Relaxed crystal structures

NaLaHg2F8 (I422), relaxed in r2SCAN:
{"group": "I422", "cell": {"a": 5.598, "c": 11.241}, "sites": [["Na", "2a", 0, 0, 0], ["La", "2b", 0, 0, 0.5], ["Hg", "4d", 0, 0.5, 0.25], ["F", "16k", 0.2307, 0.2656, 0.6251]]}

LaF3 (I4/mmm), relaxed in r2SCAN:
{"group": "I4/mmm", "cell": {"a": 4.293, "c": 5.353}, "sites": [["La", "2a", 0, 0, 0], ["F", "2b", 0, 0, 0.5], ["F", "4d", 0, 0.5, 0.25]]}

LaHg2F7 (Immm), relaxed in r2SCAN:
{"group": "Immm", "cell": {"a": 4.18, "b": 11.682, "c": 5.635}, "sites": [["La", "2a", 0, 0, 0], ["Hg", "4g", 0, 0.3428, 0], ["F", "2c", 0.5, 0.5, 0], ["F", "4j", 0.5, 0, 0.2228], ["F", "8l", 0, 0.1785, 0.23]]}

LaHg2F7 (Imm2), relaxed in r2SCAN:
{"group": "Imm2", "cell": {"a": 3.897, "b": 5.837, "c": 12.015}, "sites": [["La", "2a", 0, 0, 0.995], ["Hg", "2a", 0, 0, 0.3348], ["Hg", "2a", 0, 0, 0.6889], ["F", "2b", 0, 0.5, 0.3635], ["F", "4d", 0, 0.2341, 0.5255], ["F", "4d", 0, 0.2396, 0.1693], ["F", "4d", 0, 0.2823, 0.8416]]}

LaHgF5 (P-6m2), relaxed in r2SCAN:
{"group": "P-6m2", "cell": {"a": 4.159, "c": 6.942}, "sites": [["La", "1c", "1/3", "2/3", 0], ["Hg", "1f", "2/3", "1/3", 0.5], ["F", "1a", 0, 0, 0], ["F", "2h", "1/3", "2/3", 0.3321], ["F", "2i", "2/3", "1/3", 0.1879]]}

La2HgF8 (Immm), relaxed in r2SCAN:
{"group": "Immm", "cell": {"a": 4.143, "b": 12.616, "c": 5.493}, "sites": [["Hg", "2a", 0, 0, 0], ["La", "4g", 0, 0.3273, 0], ["F", "4h", 0, 0.3017, 0.5], ["F", "4j", 0.5, 0, 0.2709], ["F", "8l", 0, 0.1419, 0.2568]]}
